Relaxed surfaces of Pd5Be4P (Cmmm)

Miller indices refer to the conventional cell with roughly a = 3.9 Å, b = 30.8 Å, c = 4.0 Å. A slab's termination, or an adsorbate's site, needn't be the most stable one. Unless it was free, the lattice is the bulk crystal's, which may come from another functional.

A (010) slab (8 Be, 2 P and 10 Pd atoms), relaxed in RPBE:
20
Lattice="3.9707 0 0 0 3.9637 0 0 0 29.0494" pbc="T T F"
P 0 0 7.238
Pd 1.985 0 8.615
Pd 0 1.982 8.617
Be 1.985 1.982 10.045
Be 0 0 10.155
Pd 1.985 0 11.604
Pd 0 1.982 11.605
Be 1.985 1.982 13.044
Be 0 0 13.054
Pd 1.985 0 14.525
Pd 0 1.982 14.525
Be 0 0 15.996
Be 1.985 1.982 16.005
Pd 1.985 0 17.445
Pd 0 1.982 17.445
Be 0 0 18.895
Be 1.985 1.982 19.005
Pd 1.985 0 20.435
Pd 0 1.982 20.433
P 0 0 21.811

A (010) slab with H added as an adsorbate (16 Be, 1 H, 4 P and 20 Pd atoms), relaxed in RPBE with the first 30 atoms held:
41
Lattice="3.9707 3.9637 0 -3.9707 3.9637 0 0 0 29.0494" pbc="T T F"
P 0 0 5.988
P 0 3.964 5.988
Pd 0 1.982 7.367
Pd -1.985 3.964 7.365
Pd 1.985 3.964 7.365
Pd 0 5.946 7.367
Be -1.985 1.982 8.795
Be 1.985 1.982 8.795
Be 0 0 8.905
Be 0 3.964 8.905
Pd 0 1.982 10.355
Pd -1.985 3.964 10.354
Pd 1.985 3.964 10.354
Pd 0 5.946 10.355
Be 0 0 11.804
Be -1.985 1.982 11.794
Be 1.985 1.982 11.794
Be 0 3.964 11.804
Pd 0 1.982 13.275
Pd -1.985 3.964 13.275
Pd 1.985 3.964 13.275
Pd 0 5.946 13.275
Be 0 0 14.746
Be 0 3.964 14.746
Be -1.985 1.982 14.755
Be 1.985 1.982 14.755
Pd 0 1.982 16.195
Pd -1.985 3.964 16.195
Pd 1.985 3.964 16.195
Pd 0 5.946 16.195
Be 0 0 17.571
Be -1.985 1.982 17.723
Be 1.985 1.982 17.723
Be 0 3.964 17.667
Pd 0 1.98 19.124
Pd -1.987 3.964 19.127
Pd 1.987 3.964 19.127
Pd 0 5.947 19.124
P 0 0 20.453
P 0 3.964 20.522
H 0 0 21.884

A (010) slab with H added as an adsorbate (16 Be, 1 H, 4 P and 20 Pd atoms), relaxed in RPBE with the first 30 atoms held:
41
Lattice="3.9707 3.9637 0 -3.9707 3.9637 0 0 0 29.0494" pbc="T T F"
P 0 0 5.988
P 0 3.964 5.988
Pd 0 1.982 7.367
Pd -1.985 3.964 7.365
Pd 1.985 3.964 7.365
Pd 0 5.946 7.367
Be -1.985 1.982 8.795
Be 1.985 1.982 8.795
Be 0 0 8.905
Be 0 3.964 8.905
Pd 0 1.982 10.355
Pd -1.985 3.964 10.354
Pd 1.985 3.964 10.354
Pd 0 5.946 10.355
Be 0 0 11.804
Be -1.985 1.982 11.794
Be 1.985 1.982 11.794
Be 0 3.964 11.804
Pd 0 1.982 13.275
Pd -1.985 3.964 13.275
Pd 1.985 3.964 13.275
Pd 0 5.946 13.275
Be 0 0 14.746
Be 0 3.964 14.746
Be -1.985 1.982 14.755
Be 1.985 1.982 14.755
Pd 0 1.982 16.195
Pd -1.985 3.964 16.195
Pd 1.985 3.964 16.195
Pd 0 5.946 16.195
Be 0.006 0.006 17.592
Be 1.996 1.992 17.734
Be -0.024 3.94 17.746
Be -1.961 2.006 17.75
Pd 0.017 1.972 19.135
Pd -1.992 3.98 19.135
Pd 2.04 3.979 19.127
Pd 0.015 6.003 19.127
P 0.031 3.995 20.43
H 0.757 0.755 20.911
P 3.679 3.676 20.901

A (010) slab with S added as an adsorbate (16 Be, 4 P, 20 Pd and 1 S atoms), relaxed in RPBE with the first 30 atoms held:
41
Lattice="3.9707 3.9637 0 -3.9707 3.9637 0 0 0 29.0494" pbc="T T F"
P 0 0 5.988
P 0 3.964 5.988
Pd 0 1.982 7.367
Pd -1.985 3.964 7.365
Pd 1.985 3.964 7.365
Pd 0 5.946 7.367
Be -1.985 1.982 8.795
Be 1.985 1.982 8.795
Be 0 0 8.905
Be 0 3.964 8.905
Pd 0 1.982 10.355
Pd -1.985 3.964 10.354
Pd 1.985 3.964 10.354
Pd 0 5.946 10.355
Be 0 0 11.804
Be -1.985 1.982 11.794
Be 1.985 1.982 11.794
Be 0 3.964 11.804
Pd 0 1.982 13.275
Pd -1.985 3.964 13.275
Pd 1.985 3.964 13.275
Pd 0 5.946 13.275
Be 0 0 14.746
Be 0 3.964 14.746
Be -1.985 1.982 14.755
Be 1.985 1.982 14.755
Pd 0 1.982 16.195
Pd -1.985 3.964 16.195
Pd 1.985 3.964 16.195
Pd 0 5.946 16.195
Be 0 0 17.549
Be 0 3.965 17.701
Be -1.985 5.945 17.718
Be 1.985 5.945 17.718
Pd 0 1.956 19.133
Pd -2.01 3.964 19.135
Pd 2.01 3.964 19.135
Pd 0 5.972 19.134
P 0 3.964 20.48
P 0 0.002 20.607
S 0 0.003 22.545

A (010) slab with S added as an adsorbate (16 Be, 4 P, 20 Pd and 1 S atoms), relaxed in RPBE with the first 30 atoms held:
41
Lattice="3.9707 3.9637 0 -3.9707 3.9637 0 0 0 29.0494" pbc="T T F"
P 0 0 5.988
P 0 3.964 5.988
Pd 0 1.982 7.367
Pd -1.985 3.964 7.365
Pd 1.985 3.964 7.365
Pd 0 5.946 7.367
Be -1.985 1.982 8.795
Be 1.985 1.982 8.795
Be 0 0 8.905
Be 0 3.964 8.905
Pd 0 1.982 10.355
Pd -1.985 3.964 10.354
Pd 1.985 3.964 10.354
Pd 0 5.946 10.355
Be 0 0 11.804
Be -1.985 1.982 11.794
Be 1.985 1.982 11.794
Be 0 3.964 11.804
Pd 0 1.982 13.275
Pd -1.985 3.964 13.275
Pd 1.985 3.964 13.275
Pd 0 5.946 13.275
Be 0 0 14.746
Be 0 3.964 14.746
Be -1.985 1.982 14.755
Be 1.985 1.982 14.755
Pd 0 1.982 16.195
Pd -1.985 3.964 16.195
Pd 1.985 3.964 16.195
Pd 0 5.946 16.195
Be 0 4.061 17.676
Be 0 7.83 17.676
Be -1.902 5.946 17.752
Be 1.902 5.946 17.751
Pd 0 1.982 18.866
Pd 0 5.946 19.188
Pd -1.985 3.964 19.323
Pd 1.985 3.964 19.323
P 0 0.381 20.645
P 0 3.583 20.645
S 0 1.982 22.115
